Relaxed crystal structures

HoMn2Al2C (P4/mmm), relaxed in r2SCAN:
{"group": "P4/mmm", "cell": {"a": 3.886, "c": 5.636}, "sites": [["Ho", "1a", 0, 0, 0], ["Mn", "2e", 0, 0.5, 0.5], ["Al", "2h", 0.5, 0.5, 0.2277], ["C", "1b", 0, 0, 0.5]]}

Mn2AlC (P63/mmc), relaxed in r2SCAN:
{"group": "P6_3/mmc", "cell": {"a": 2.854, "c": 12.805}, "sites": [["Mn", "4f", "1/3", "2/3", 0.5851], ["Al", "2c", "1/3", "2/3", 0.25], ["C", "2a", 0, 0, 0]]}

HoMnAl (Imma), relaxed in r2SCAN:
{"group": "Imma", "cell": {"a": 5.428, "b": 5.604, "c": 7.746}, "sites": [["Ho", "4e", 0, 0.25, 0.6236], ["Mn", "4c", 0.25, 0.25, 0.25], ["Al", "4a", 0, 0, 0]]}

Ho2Mn2C3 (C2/m), relaxed in r2SCAN:
{"group": "C2/m", "cell": {"a": 10.324, "b": 3.364, "c": 5.507, "beta": 105.97}, "sites": [["Ho", "4i", 0.3929, 0, 0.6861], ["Mn", "4i", 0.1556, 0, 0.8893], ["C", "2a", 0, 0, 0], ["C", "4i", 0.2851, 0, 0.2326]]}

Mn3AlC (Pm-3m), relaxed in r2SCAN:
{"group": "Pm-3m", "cell": {"a": 3.958}, "sites": [["Mn", "3c", 0, 0.5, 0.5], ["Al", "1a", 0, 0, 0], ["C", "1b", 0.5, 0.5, 0.5]]}

Ho6Mn23 (Fm-3m), relaxed in r2SCAN:
{"group": "Fm-3m", "cell": {"a": 12.677}, "sites": [["Ho", "24e", 0.296, 0, 0], ["Mn", "4a", 0, 0, 0], ["Mn", "24d", 0, 0.25, 0.25], ["Mn", "32f", 0.1197, 0.1197, 0.1197], ["Mn", "32f", 0.3224, 0.3224, 0.3224]]}
